Relaxed structures: Fd-3m Mg2GeO4(110) on R-3m NaLuS2(10-14)

2 cells of Mg2GeO4(110) on 3 of NaLuS2(10-14), with [001] along [20-2-1]; the film is strained by −0.3% and −3.7% in the plane and +1.5% along its normal. The learned potential PET-MAD placed the film on the substrate, for up to three pairs of terminations. DFT then relaxed up to 6 Å on each side of the interface, with the rest of the substrate held and the rest of the film rigid, and the same atoms of each slab alone.

The interface (28 Ge, 21 Lu, 56 Mg, 21 Na, 112 O and 42 S atoms), relaxed in r2SCAN+rVV10:
280
Lattice="0 7.9165 0 -11.5945 0 0 0 0 53.76" pbc="T T F"
S -9.658 6.633 7.011
S -5.793 6.633 7.011
S -1.929 6.633 7.011
Na -11.59 4.527 7.128
Na -7.726 4.527 7.128
Na -3.861 4.527 7.128
S -9.66 2.329 7.239
S -5.795 2.329 7.239
S -1.93 2.329 7.239
Lu -11.592 0.44 7.339
Lu -7.728 0.44 7.339
Lu -3.863 0.44 7.339
S -11.593 0.579 9.909
S -7.728 0.579 9.909
S -3.864 0.579 9.909
Lu -9.661 2.466 9.912
Lu -5.797 2.466 9.912
Lu -1.932 2.466 9.912
Na -9.662 6.378 9.892
Na -5.797 6.378 9.892
Na -1.933 6.378 9.892
S -7.729 4.301 10.009
S -3.864 4.301 10.009
S 0 4.301 10.009
S -9.662 2.478 12.607
S -5.797 2.478 12.607
S -1.932 2.478 12.607
Na -7.73 0.369 12.695
Na -3.865 0.369 12.695
Na 0 0.369 12.695
Lu -7.73 4.328 12.695
Lu -3.865 4.328 12.695
Lu 0 4.328 12.695
S -9.662 6.177 12.783
S -5.797 6.177 12.783
S -1.932 6.177 12.783
S -7.73 4.365 15.371
S -3.865 4.365 15.371
S 0 4.365 15.371
S -7.73 0.148 15.548
S -3.865 0.148 15.548
S 0 0.148 15.548
Na -9.662 2.256 15.46
Na -5.797 2.256 15.46
Na -1.932 2.256 15.46
Lu -9.662 6.214 15.46
Lu -5.797 6.214 15.46
Lu -1.932 6.214 15.46
S -9.662 6.252 18.136
S -5.797 6.252 18.136
S -1.932 6.252 18.136
Lu -7.73 0.185 18.224
Lu -3.865 0.185 18.224
Lu 0 0.185 18.224
Na -7.73 4.143 18.224
Na -3.865 4.143 18.224
Na 0 4.143 18.224
S -9.662 2.034 18.312
S -5.797 2.034 18.312
S -1.932 2.034 18.312
S -7.729 0.16 20.803
S -11.589 0.163 20.86
S -3.868 0.163 20.86
Na -9.737 5.902 20.891
Na -5.719 5.903 20.894
Lu -5.786 2.049 21.047
Lu -9.671 2.051 21.046
Lu -1.931 2.082 21.003
Na -1.932 5.925 20.952
S -7.727 3.936 21.262
S -3.859 3.867 21.461
S -0.003 3.868 21.454
Na -7.733 7.168 23.253
S -1.929 1.648 23.523
S -9.486 1.688 23.599
S -5.969 1.683 23.602
Na -11.406 7.538 23.602
Na -4.043 7.541 23.606
Lu -7.726 3.707 24.016
Lu -3.829 3.476 24.622
Lu -0.013 3.471 24.616
S -9.677 5.568 24.65
S -5.777 5.571 24.65
S -1.924 6.171 25.133
Mg -7.7 0.97 25.661
Mg -1.917 0.822 25.811
O -1.918 2.842 25.839
O -7.718 2.812 25.9
O -10.771 2.364 26.009
O -4.662 2.357 26.006
O -9.109 0.364 27.117
O -6.311 0.363 27.122
O -3.331 0.362 27.23
O -0.497 0.36 27.225
Mg -9.207 6.288 27.322
Mg -6.219 6.285 27.323
Mg -3.316 6.308 27.328
Mg -0.514 6.307 27.323
Ge -10.605 1.359 27.352
Ge -4.817 1.358 27.356
O -3.412 4.406 27.369
O -0.421 4.408 27.37
Ge -7.713 3.5 27.487
Ge -1.916 3.53 27.451
O -9.158 4.412 27.518
O -6.266 4.408 27.518
Mg -7.712 0.39 28.735
O -10.632 6.413 28.743
O -4.793 6.412 28.744
Mg -1.913 0.393 28.779
O -7.712 2.343 28.839
O -1.915 2.389 28.816
Mg -10.619 4.335 28.76
Mg -4.806 4.335 28.762
O -1.914 6.319 28.794
O -7.712 6.352 28.755
O -10.599 2.282 28.858
O -4.824 2.283 28.86
O -9.132 0.359 30.256
O -6.291 0.359 30.255
O -3.33 0.366 30.27
O -0.499 0.366 30.27
Mg -9.153 2.374 30.285
Mg -6.271 2.374 30.285
Mg -3.365 2.369 30.286
Mg -0.463 2.369 30.285
O -9.184 4.392 30.292
O -6.24 4.392 30.293
O -3.386 4.38 30.272
O -0.442 4.38 30.272
Ge -7.712 5.374 30.263
Ge -1.914 5.357 30.289
Ge -10.613 7.316 30.278
Ge -4.811 7.317 30.278
O -10.61 2.363 31.733
O -7.712 2.393 31.733
O -4.813 2.363 31.733
O -1.914 2.393 31.733
Mg -7.712 0.399 31.752
Mg -1.915 0.399 31.752
Mg -10.611 4.357 31.752
Mg -4.813 4.357 31.752
O -7.712 6.321 31.771
O -1.914 6.321 31.771
O -10.611 6.351 31.77
O -4.813 6.351 31.77
O -9.149 0.414 33.227
O -6.275 0.416 33.226
O -3.352 0.414 33.227
O -0.477 0.416 33.226
Ge -10.61 1.404 33.227
Ge -4.813 1.404 33.227
Ge -7.712 3.352 33.227
Ge -1.915 3.352 33.227
O -9.173 4.34 33.227
O -6.251 4.341 33.227
O -3.376 4.34 33.227
O -0.453 4.341 33.227
Mg -9.161 6.335 33.226
Mg -6.263 6.337 33.227
Mg -3.364 6.335 33.226
Mg -0.465 6.337 33.227
Mg -7.712 0.399 34.702
Mg -1.915 0.399 34.702
O -10.61 2.363 34.72
O -7.712 2.393 34.72
O -4.813 2.363 34.72
O -1.915 2.393 34.72
Mg -10.611 4.357 34.702
Mg -4.813 4.357 34.702
O -7.712 6.321 34.683
O -1.915 6.321 34.683
O -10.61 6.351 34.683
O -4.813 6.351 34.683
O -9.149 0.383 36.176
O -6.275 0.382 36.176
O -3.352 0.383 36.176
O -0.477 0.382 36.176
Mg -9.161 2.378 36.177
Mg -6.262 2.377 36.176
Mg -3.364 2.378 36.177
Mg -0.465 2.377 36.176
O -9.173 4.374 36.176
O -6.251 4.373 36.177
O -3.376 4.374 36.176
O -0.454 4.373 36.177
Ge -7.712 5.362 36.176
Ge -1.914 5.362 36.176
Ge -10.61 7.311 36.176
Ge -4.813 7.311 36.176
O -10.61 2.363 37.633
O -7.712 2.393 37.633
O -4.813 2.363 37.633
O -1.914 2.393 37.633
Mg -7.712 0.399 37.651
Mg -1.915 0.399 37.651
Mg -10.611 4.357 37.651
Mg -4.813 4.357 37.651
O -7.712 6.321 37.67
O -1.914 6.321 37.67
O -10.611 6.351 37.67
O -4.813 6.351 37.67
O -9.149 0.414 39.127
O -6.275 0.416 39.125
O -3.352 0.414 39.127
O -0.477 0.416 39.125
Ge -10.61 1.404 39.126
Ge -4.813 1.404 39.126
Ge -7.712 3.352 39.126
Ge -1.915 3.352 39.126
O -9.173 4.34 39.126
O -6.251 4.341 39.126
O -3.376 4.34 39.126
O -0.453 4.341 39.126
Mg -9.161 6.335 39.126
Mg -6.263 6.337 39.126
Mg -3.364 6.335 39.126
Mg -0.465 6.337 39.126
Mg -7.712 0.399 40.601
Mg -1.915 0.399 40.601
O -10.61 2.363 40.62
O -7.712 2.393 40.62
O -4.813 2.363 40.62
O -1.915 2.393 40.62
Mg -10.611 4.357 40.601
Mg -4.813 4.357 40.601
O -7.712 6.321 40.582
O -1.915 6.321 40.582
O -10.61 6.351 40.582
O -4.813 6.351 40.582
Ge -7.716 5.304 42.021
Ge -1.918 5.304 42.021
Ge -10.615 7.363 42.019
Ge -4.818 7.363 42.019
O -9.132 0.39 42.091
O -6.291 0.406 42.087
O -3.335 0.39 42.091
O -0.493 0.406 42.087
Mg -9.156 2.378 42.122
Mg -6.263 2.379 42.111
Mg -3.359 2.378 42.122
Mg -0.466 2.379 42.111
O -9.201 4.364 42.084
O -6.229 4.357 42.088
O -3.404 4.364 42.084
O -0.431 4.357 42.088
O -10.649 6.327 43.443
O -4.852 6.327 43.443
O -7.702 6.381 43.423
O -1.904 6.381 43.423
O -7.706 2.451 43.566
O -1.909 2.451 43.566
Mg -7.672 0.488 43.667
Mg -1.875 0.488 43.667
O -10.573 2.263 43.681
O -4.776 2.263 43.681
Mg -10.669 4.246 43.725
Mg -4.872 4.246 43.725
Mg -9.175 6.348 44.644
Mg -3.378 6.348 44.644
Mg -6.284 6.299 44.717
Mg -0.487 6.299 44.717
O -9.212 4.54 45.012
O -3.415 4.54 45.012
O -9.073 0.239 45.134
O -3.276 0.239 45.134
Ge -7.816 3.495 45.066
Ge -2.019 3.495 45.066
O -6.355 4.466 45.077
O -0.558 4.466 45.077
O -6.224 0.227 45.164
O -0.426 0.227 45.164
Ge -10.46 1.312 45.212
Ge -4.663 1.312 45.212
O -8.111 2.54 46.438
O -2.313 2.54 46.438
Mg -6.833 1.281 46.727
Mg -1.036 1.281 46.727
O -10.854 1.901 46.764
O -5.057 1.901 46.764

The strained slab of Fd-3m Mg2GeO4(110) alone (28 Ge, 56 Mg and 112 O atoms), relaxed in r2SCAN+rVV10:
196
Lattice="0 7.9165 0 -11.5945 0 0 0 0 34.56" pbc="T T F"
Mg -6.822 1.267 6.694
Mg -1.026 1.265 6.694
O -10.845 1.912 6.686
O -5.045 1.913 6.686
O -8.091 2.536 7.006
O -2.294 2.536 7.004
Ge -10.456 1.322 8.239
Ge -4.658 1.323 8.239
O -9.077 0.236 8.319
O -6.222 0.231 8.287
O -3.28 0.237 8.319
O -0.426 0.23 8.287
Ge -7.805 3.486 8.384
Ge -2.008 3.485 8.383
O -9.204 4.531 8.437
O -6.345 4.463 8.373
O -3.407 4.531 8.437
O -0.548 4.463 8.373
Mg -6.278 6.3 8.732
Mg -0.481 6.3 8.733
Mg -9.172 6.344 8.797
Mg -3.375 6.344 8.797
Mg -10.66 4.244 9.733
Mg -4.862 4.244 9.733
Mg -7.673 0.486 9.786
Mg -1.875 0.486 9.786
O -10.57 2.263 9.774
O -4.773 2.263 9.774
O -7.702 2.448 9.886
O -1.905 2.448 9.885
O -10.643 6.325 10.007
O -4.845 6.325 10.007
O -7.7 6.375 10.025
O -1.903 6.375 10.025
Mg -9.151 2.377 11.337
Mg -6.258 2.377 11.343
Mg -3.354 2.377 11.337
Mg -0.461 2.377 11.343
O -9.128 0.389 11.361
O -6.288 0.403 11.363
O -3.33 0.389 11.361
O -0.491 0.403 11.363
O -9.198 4.363 11.366
O -6.224 4.356 11.363
O -3.401 4.363 11.366
O -0.427 4.356 11.363
Ge -7.711 5.303 11.434
Ge -1.914 5.303 11.434
Ge -10.611 7.362 11.435
Ge -4.813 7.362 11.435
O -10.606 2.361 12.837
O -7.707 2.391 12.837
O -4.809 2.361 12.837
O -1.91 2.391 12.837
Mg -7.708 0.397 12.856
Mg -1.911 0.397 12.856
Mg -10.606 4.355 12.855
Mg -4.809 4.355 12.855
O -10.606 6.35 12.874
O -7.707 6.32 12.874
O -4.809 6.35 12.874
O -1.91 6.32 12.874
O -9.145 0.413 14.331
O -6.27 0.414 14.33
O -3.348 0.413 14.331
O -0.473 0.414 14.33
Ge -10.606 1.402 14.33
Ge -4.809 1.402 14.33
Ge -7.707 3.351 14.33
Ge -1.91 3.351 14.33
O -9.169 4.339 14.33
O -6.246 4.339 14.331
O -3.372 4.339 14.33
O -0.449 4.339 14.331
Mg -9.157 6.334 14.33
Mg -6.258 6.335 14.331
Mg -3.36 6.334 14.33
Mg -0.461 6.335 14.331
Mg -7.708 0.397 15.805
Mg -1.911 0.397 15.805
O -10.606 2.361 15.824
O -7.708 2.392 15.824
O -4.809 2.361 15.824
O -1.911 2.392 15.824
Mg -10.607 4.355 15.805
Mg -4.809 4.355 15.805
O -10.606 6.35 15.787
O -7.707 6.32 15.787
O -4.809 6.35 15.787
O -1.91 6.32 15.787
O -9.145 0.381 17.28
O -6.27 0.38 17.28
O -3.348 0.381 17.28
O -0.473 0.38 17.28
Mg -9.157 2.377 17.28
Mg -6.258 2.376 17.28
Mg -3.36 2.377 17.28
Mg -0.461 2.376 17.28
O -9.169 4.373 17.279
O -6.247 4.371 17.281
O -3.372 4.373 17.279
O -0.449 4.371 17.281
Ge -7.707 5.36 17.28
Ge -1.91 5.36 17.28
Ge -10.606 7.309 17.28
Ge -4.809 7.309 17.28
O -10.606 2.361 18.736
O -7.707 2.391 18.736
O -4.809 2.361 18.736
O -1.91 2.391 18.736
Mg -7.708 0.397 18.755
Mg -1.911 0.397 18.755
Mg -10.606 4.355 18.755
Mg -4.809 4.355 18.755
O -10.606 6.35 18.773
O -7.707 6.32 18.773
O -4.809 6.35 18.773
O -1.91 6.32 18.773
O -9.145 0.413 20.23
O -6.27 0.414 20.229
O -3.348 0.413 20.23
O -0.473 0.414 20.229
Ge -10.606 1.402 20.23
Ge -4.809 1.402 20.23
Ge -7.707 3.351 20.23
Ge -1.91 3.351 20.23
O -9.169 4.339 20.23
O -6.246 4.339 20.23
O -3.372 4.339 20.23
O -0.449 4.339 20.23
Mg -9.157 6.334 20.229
Mg -6.258 6.335 20.23
Mg -3.36 6.334 20.229
Mg -0.461 6.335 20.23
Mg -7.708 0.397 21.704
Mg -1.911 0.397 21.704
O -10.606 2.361 21.723
O -7.708 2.392 21.723
O -4.809 2.361 21.723
O -1.911 2.392 21.723
Mg -10.607 4.355 21.705
Mg -4.809 4.355 21.705
O -10.606 6.35 21.686
O -7.707 6.32 21.686
O -4.809 6.35 21.686
O -1.91 6.32 21.686
Ge -7.711 5.303 23.125
Ge -1.914 5.303 23.125
Ge -10.611 7.362 23.123
Ge -4.814 7.362 23.123
O -9.128 0.388 23.194
O -6.286 0.405 23.19
O -3.331 0.388 23.194
O -0.489 0.405 23.19
Mg -9.152 2.377 23.226
Mg -6.258 2.378 23.215
Mg -3.355 2.377 23.226
Mg -0.461 2.378 23.215
O -9.197 4.363 23.188
O -6.224 4.356 23.192
O -3.4 4.363 23.188
O -0.427 4.356 23.192
O -10.645 6.325 24.547
O -4.848 6.325 24.547
O -7.698 6.379 24.527
O -1.9 6.379 24.527
O -7.702 2.45 24.67
O -1.905 2.45 24.67
Mg -7.668 0.486 24.771
Mg -1.871 0.486 24.771
O -10.569 2.261 24.785
O -4.772 2.261 24.785
Mg -10.665 4.244 24.829
Mg -4.868 4.244 24.829
Mg -9.171 6.347 25.748
Mg -3.374 6.347 25.748
Mg -6.28 6.298 25.821
Mg -0.483 6.298 25.821
O -9.208 4.538 26.116
O -3.41 4.538 26.116
O -9.069 0.237 26.238
O -3.271 0.237 26.238
Ge -7.812 3.494 26.17
Ge -2.015 3.494 26.17
O -6.351 4.464 26.18
O -0.553 4.464 26.18
O -6.22 0.226 26.267
O -0.422 0.226 26.267
Ge -10.456 1.311 26.316
Ge -4.659 1.311 26.316
O -8.106 2.539 27.541
O -2.309 2.539 27.541
Mg -6.829 1.28 27.831
Mg -1.032 1.28 27.831
O -10.85 1.9 27.867
O -5.053 1.9 27.867

The interface (28 Ge, 21 Lu, 56 Mg, 21 Na, 112 O and 42 S atoms), relaxed in r2SCAN+rVV10:
280
Lattice="0 7.9165 0 -11.5945 0 0 0 0 53.76" pbc="T T F"
S -9.658 6.633 7.122
S -5.793 6.633 7.122
S -1.929 6.633 7.122
Na -11.59 4.527 7.238
Na -7.726 4.527 7.238
Na -3.861 4.527 7.238
S -9.66 2.329 7.35
S -5.795 2.329 7.35
S -1.93 2.329 7.35
Lu -11.592 0.44 7.449
Lu -7.728 0.44 7.449
Lu -3.863 0.44 7.449
S -11.593 0.579 10.019
S -7.728 0.579 10.019
S -3.864 0.579 10.019
Lu -9.661 2.466 10.022
Lu -5.797 2.466 10.022
Lu -1.932 2.466 10.022
Na -9.662 6.378 10.003
Na -5.797 6.378 10.003
Na -1.933 6.378 10.003
S -7.729 4.301 10.119
S -3.864 4.301 10.119
S 0 4.301 10.119
S -9.662 2.478 12.717
S -5.797 2.478 12.717
S -1.932 2.478 12.717
Na -7.73 0.369 12.805
Na -3.865 0.369 12.805
Na 0 0.369 12.805
Lu -7.73 4.328 12.805
Lu -3.865 4.328 12.805
Lu 0 4.328 12.805
S -9.662 6.177 12.894
S -5.797 6.177 12.894
S -1.932 6.177 12.894
S -7.73 4.365 15.482
S -3.865 4.365 15.482
S 0 4.365 15.482
Na -9.662 2.256 15.57
Na -5.797 2.256 15.57
Na -1.932 2.256 15.57
Lu -9.662 6.214 15.57
Lu -5.797 6.214 15.57
Lu -1.932 6.214 15.57
S -7.73 0.148 15.658
S -3.865 0.148 15.658
S 0 0.148 15.658
S -9.662 6.252 18.246
S -5.797 6.252 18.246
S -1.932 6.252 18.246
Lu -7.73 0.185 18.334
Lu -3.865 0.185 18.334
Lu 0 0.185 18.334
Na -7.73 4.143 18.334
Na -3.865 4.143 18.334
Na 0 4.143 18.334
S -9.662 2.034 18.423
S -5.797 2.034 18.423
S -1.932 2.034 18.423
S -7.721 0.18 21.016
S -3.872 0.18 21.016
S 0 0.2 20.961
Na -9.615 5.993 21.046
Na -5.797 5.966 21.023
Na -1.979 5.993 21.045
Lu -9.638 2.033 21.081
Lu -1.955 2.033 21.081
S 0.001 3.9 21.073
Lu -5.797 2.039 21.167
S -7.697 3.874 21.341
S -3.897 3.874 21.341
Lu 0.001 3.976 23.612
S -9.834 2.029 23.716
S -1.759 2.029 23.716
Na 0.001 7.765 23.704
S -5.796 1.934 23.845
S -9.629 5.714 23.786
S -1.964 5.714 23.785
Na -7.911 0.102 23.957
Na -3.681 0.102 23.958
Lu -7.865 3.649 24.116
Lu -3.727 3.649 24.116
S -5.795 5.218 25.15
Mg -8.657 6.024 26.049
Mg -2.933 6.024 26.049
O -8.547 0.03 26.11
O -3.043 0.03 26.11
O -8.543 4.055 26.087
O -3.047 4.055 26.087
Mg -9.914 0.354 27.405
Mg -1.676 0.354 27.405
O -10.101 6.188 27.434
O -1.488 6.188 27.434
O -10.169 2.251 27.548
O -1.421 2.251 27.548
Ge -5.795 5.218 27.469
Mg -7.294 0.282 27.553
Mg -4.296 0.282 27.553
O -7.23 2.212 27.609
O -4.361 2.212 27.609
Ge -8.677 3.158 27.577
Ge -2.913 3.158 27.577
O -7.253 6.173 27.593
O -4.337 6.173 27.593
Ge -11.592 5.777 28.153
Mg -5.795 2.238 28.939
Mg -11.592 2.31 28.868
O -11.593 7.768 28.871
O -5.795 0.211 28.986
O -5.795 4.242 28.973
Mg -8.636 6.188 29.02
Mg -2.954 6.188 29.02
O -8.713 0.253 29.053
O -2.877 0.253 29.053
O -8.721 4.195 29.056
O -2.868 4.195 29.056
O -11.592 4.335 29.121
Ge -8.691 1.231 30.513
Ge -2.899 1.231 30.513
O -10.209 2.159 30.474
O -7.222 2.206 30.519
O -4.368 2.206 30.519
O -1.38 2.159 30.474
Mg -10.114 4.166 30.531
Mg -7.235 4.204 30.469
Mg -4.355 4.203 30.469
Mg -1.476 4.166 30.531
O -10.123 6.192 30.509
O -7.262 6.207 30.526
O -4.328 6.207 30.526
O -1.467 6.192 30.509
Ge -5.795 7.196 30.498
Ge -11.592 7.166 30.583
O -11.592 0.231 32.008
O -5.795 0.231 32.008
O -8.693 0.262 32.008
O -2.896 0.262 32.008
Mg -11.592 2.226 31.99
Mg -5.795 2.226 31.99
O -11.592 4.22 31.971
O -8.693 4.19 31.971
O -5.795 4.22 31.971
O -2.896 4.19 31.971
Mg -8.694 6.184 31.99
Mg -2.897 6.184 31.99
Mg -10.143 0.247 33.464
Mg -7.244 0.246 33.465
Mg -4.345 0.247 33.464
Mg -1.447 0.246 33.465
O -10.155 2.243 33.465
O -7.232 2.242 33.465
O -4.358 2.243 33.465
O -1.435 2.242 33.465
Ge -8.693 3.23 33.465
Ge -2.896 3.23 33.465
Ge -11.592 5.179 33.465
Ge -5.795 5.179 33.465
O -10.131 6.168 33.465
O -7.256 6.167 33.464
O -4.334 6.168 33.465
O -1.459 6.167 33.464
O -11.592 0.231 34.921
O -5.795 0.231 34.921
O -8.693 0.262 34.921
O -2.896 0.262 34.921
Mg -11.592 2.226 34.94
Mg -5.795 2.226 34.94
Mg -8.694 6.184 34.939
Mg -2.896 6.184 34.939
O -11.592 4.22 34.958
O -8.694 4.189 34.958
O -5.795 4.22 34.958
O -2.896 4.189 34.958
Ge -8.693 1.221 36.414
Ge -2.896 1.221 36.414
O -10.155 2.208 36.413
O -7.232 2.21 36.415
O -4.357 2.208 36.413
O -1.435 2.21 36.415
Mg -10.143 4.204 36.415
Mg -7.244 4.205 36.414
Mg -4.346 4.204 36.415
Mg -1.447 4.205 36.414
O -10.131 6.2 36.414
O -7.256 6.201 36.414
O -4.333 6.2 36.414
O -1.459 6.201 36.414
Ge -11.592 7.188 36.414
Ge -5.795 7.188 36.414
O -11.592 0.231 37.908
O -5.795 0.231 37.908
O -8.693 0.262 37.908
O -2.896 0.262 37.908
Mg -11.592 2.226 37.889
Mg -5.795 2.226 37.889
O -11.592 4.22 37.87
O -8.693 4.19 37.87
O -5.795 4.22 37.87
O -2.896 4.19 37.87
Mg -8.694 6.184 37.889
Mg -2.897 6.184 37.889
Mg -10.143 0.247 39.364
Mg -7.244 0.246 39.364
Mg -4.345 0.247 39.364
Mg -1.447 0.246 39.364
O -10.155 2.243 39.364
O -7.232 2.242 39.364
O -4.358 2.243 39.364
O -1.435 2.242 39.364
Ge -8.693 3.23 39.364
Ge -2.896 3.23 39.364
Ge -11.592 5.179 39.364
Ge -5.795 5.179 39.364
O -10.131 6.168 39.365
O -7.256 6.167 39.363
O -4.334 6.168 39.365
O -1.459 6.167 39.363
O -11.592 0.231 40.82
O -5.795 0.231 40.82
O -8.693 0.262 40.82
O -2.896 0.262 40.82
Mg -11.592 2.226 40.839
Mg -5.795 2.226 40.839
Mg -8.694 6.184 40.839
Mg -2.896 6.184 40.839
O -11.592 4.22 40.857
O -8.694 4.189 40.857
O -5.795 4.22 40.857
O -2.896 4.189 40.857
Ge -8.694 1.228 42.316
Ge -2.897 1.228 42.316
O -10.18 2.178 42.307
O -7.208 2.178 42.307
O -4.383 2.178 42.307
O -1.411 2.178 42.307
Mg -10.108 4.173 42.298
Mg -7.28 4.172 42.298
Mg -4.31 4.173 42.298
Mg -1.483 4.172 42.298
O -10.143 6.207 42.346
O -7.246 6.207 42.345
O -4.346 6.207 42.346
O -1.448 6.207 42.345
Ge -5.796 7.227 42.326
Ge 0.001 7.227 42.326
O -11.592 4.198 43.664
O -5.795 4.198 43.664
O -8.694 0.249 43.777
O -2.897 0.249 43.777
O -8.694 4.228 43.784
O -2.897 4.228 43.784
Mg -8.695 6.201 43.799
Mg -2.898 6.201 43.799
O -11.593 0.16 43.902
O -5.796 0.16 43.902
Mg -11.592 2.203 43.891
Mg -5.795 2.203 43.891
Ge -11.593 5.339 44.917
Ge -5.796 5.339 44.917
O -10.163 2.286 45.237
O -7.225 2.286 45.235
O -4.366 2.286 45.237
O -1.428 2.286 45.235
Mg -10.02 0.367 45.334
Mg -7.371 0.369 45.335
Mg -4.223 0.367 45.334
Mg -1.573 0.369 45.335
Ge -8.694 3.228 45.353
Ge -2.897 3.228 45.353
O -10.175 6.161 45.358
O -7.211 6.165 45.359
O -4.378 6.161 45.358
O -1.414 6.165 45.359
O -8.697 7.88 46.663
O -2.9 7.88 46.663
O -8.692 4.157 46.79
O -2.895 4.157 46.79
Mg -8.695 6.01 46.757
Mg -2.898 6.01 46.757

The strained slab of Fd-3m Mg2GeO4(110) alone (28 Ge, 56 Mg and 112 O atoms), relaxed in r2SCAN+rVV10:
196
Lattice="0 7.9165 0 -11.5945 0 0 0 0 34.56" pbc="T T F"
O -8.69 4.13 6.901
O -2.894 4.13 6.901
Mg -8.69 5.99 6.886
Mg -2.893 5.99 6.886
O -8.69 7.862 7.019
O -2.893 7.862 7.019
Mg -10.013 0.343 8.346
Mg -7.368 0.342 8.347
Mg -4.216 0.342 8.346
Mg -1.571 0.342 8.347
Ge -8.691 3.202 8.337
Ge -2.893 3.202 8.337
O -10.167 6.138 8.331
O -7.214 6.137 8.332
O -4.37 6.138 8.331
O -1.417 6.137 8.332
O -10.155 2.254 8.456
O -7.226 2.254 8.456
O -4.358 2.254 8.456
O -1.429 2.254 8.456
Ge -11.589 5.351 8.81
Ge -5.792 5.351 8.81
O -11.589 0.129 9.786
O -5.792 0.129 9.787
Mg -11.589 2.18 9.795
Mg -5.792 2.18 9.795
O -8.691 0.223 9.911
O -2.894 0.223 9.911
O -8.691 4.198 9.91
O -2.894 4.198 9.91
Mg -8.691 6.171 9.875
Mg -2.894 6.171 9.875
O -11.589 4.175 10.03
O -5.792 4.175 10.03
O -10.136 6.18 11.345
O -7.246 6.18 11.345
O -4.339 6.18 11.345
O -1.449 6.18 11.345
Ge -8.691 1.2 11.376
Ge -2.894 1.199 11.376
O -10.177 2.15 11.382
O -4.38 2.15 11.382
O -7.205 2.15 11.382
O -1.407 2.15 11.382
Mg -10.104 4.144 11.394
Mg -7.278 4.144 11.394
Mg -4.307 4.144 11.394
Mg -1.481 4.144 11.394
Ge -11.59 7.197 11.367
Ge -5.793 7.197 11.367
O -11.589 4.192 12.836
O -8.691 4.162 12.836
O -5.792 4.192 12.836
O -2.893 4.162 12.836
O -11.59 0.203 12.873
O -8.691 0.234 12.874
O -5.792 0.203 12.873
O -2.893 0.234 12.874
Mg -11.59 2.198 12.855
Mg -5.792 2.198 12.855
Mg -8.691 6.156 12.855
Mg -2.894 6.156 12.855
Mg -10.14 0.219 14.329
Mg -7.242 0.218 14.33
Mg -4.343 0.219 14.329
Mg -1.444 0.218 14.33
O -10.152 2.215 14.33
O -7.23 2.214 14.33
O -4.355 2.215 14.33
O -1.432 2.214 14.33
Ge -8.691 3.202 14.33
Ge -2.893 3.202 14.33
Ge -11.589 5.151 14.33
Ge -5.792 5.151 14.33
O -10.129 6.14 14.331
O -7.254 6.139 14.329
O -4.331 6.14 14.331
O -1.456 6.139 14.329
O -11.589 0.204 15.786
O -8.691 0.234 15.786
O -5.792 0.204 15.786
O -2.894 0.234 15.786
Mg -11.59 2.198 15.805
Mg -5.793 2.198 15.805
O -11.589 4.192 15.823
O -8.691 4.162 15.823
O -5.792 4.192 15.823
O -2.894 4.162 15.823
Mg -8.691 6.156 15.805
Mg -2.894 6.156 15.805
Ge -8.691 1.193 17.279
Ge -2.893 1.193 17.279
O -10.152 2.181 17.279
O -7.23 2.182 17.28
O -4.355 2.181 17.279
O -1.433 2.182 17.28
Mg -10.14 4.177 17.28
Mg -7.241 4.178 17.279
Mg -4.343 4.177 17.28
Mg -1.444 4.178 17.279
O -10.128 6.172 17.279
O -7.254 6.173 17.279
O -4.331 6.172 17.279
O -1.457 6.173 17.279
Ge -11.589 7.161 17.279
Ge -5.792 7.161 17.279
O -11.589 4.192 18.736
O -8.691 4.162 18.736
O -5.792 4.192 18.736
O -2.893 4.162 18.736
O -11.59 0.203 18.773
O -8.691 0.234 18.773
O -5.792 0.203 18.773
O -2.893 0.234 18.773
Mg -11.59 2.198 18.754
Mg -5.792 2.198 18.754
Mg -8.691 6.156 18.754
Mg -2.894 6.156 18.754
Mg -10.14 0.219 20.229
Mg -7.242 0.218 20.23
Mg -4.343 0.219 20.229
Mg -1.444 0.218 20.23
O -10.152 2.215 20.229
O -7.23 2.214 20.229
O -4.355 2.215 20.229
O -1.432 2.214 20.229
Ge -8.691 3.202 20.229
Ge -2.893 3.202 20.229
Ge -11.589 5.151 20.229
Ge -5.792 5.151 20.229
O -10.129 6.14 20.23
O -7.254 6.139 20.228
O -4.331 6.14 20.23
O -1.456 6.139 20.228
O -11.589 0.204 21.685
O -8.691 0.234 21.685
O -5.792 0.204 21.685
O -2.894 0.234 21.685
Mg -11.59 2.198 21.704
Mg -5.793 2.198 21.704
O -11.589 4.192 21.723
O -8.691 4.162 21.723
O -5.792 4.192 21.723
O -2.894 4.162 21.723
Mg -8.691 6.156 21.704
Mg -2.894 6.156 21.704
Ge -8.691 1.201 23.181
Ge -2.894 1.201 23.181
O -10.177 2.151 23.172
O -7.205 2.15 23.172
O -4.38 2.151 23.172
O -1.408 2.15 23.172
Mg -10.105 4.145 23.163
Mg -7.277 4.145 23.163
Mg -4.308 4.145 23.163
Mg -1.48 4.145 23.163
O -10.141 6.179 23.211
O -7.243 6.179 23.21
O -4.343 6.179 23.211
O -1.446 6.179 23.21
Ge -11.591 7.199 23.191
Ge -5.794 7.199 23.191
O -11.59 4.17 24.529
O -5.793 4.17 24.529
O -8.692 0.222 24.642
O -2.894 0.222 24.642
O -8.692 4.2 24.649
O -2.894 4.2 24.649
Mg -8.693 6.173 24.664
Mg -2.895 6.173 24.664
O -11.591 0.133 24.768
O -5.793 0.133 24.768
Mg -11.589 2.175 24.756
Mg -5.792 2.175 24.756
Ge -11.59 5.311 25.782
Ge -5.793 5.311 25.782
O -10.161 2.259 26.102
O -7.223 2.258 26.101
O -4.363 2.259 26.102
O -1.426 2.258 26.101
Mg -10.017 0.339 26.199
Mg -7.368 0.341 26.2
Mg -4.22 0.339 26.199
Mg -1.571 0.341 26.2
Ge -8.691 3.2 26.218
Ge -2.894 3.2 26.218
O -10.172 6.134 26.224
O -7.208 6.137 26.224
O -4.375 6.134 26.224
O -1.411 6.137 26.224
O -8.694 7.853 27.528
O -2.897 7.853 27.528
Mg -8.693 5.982 27.622
Mg -2.895 5.982 27.622
O -8.689 4.129 27.655
O -2.892 4.129 27.655
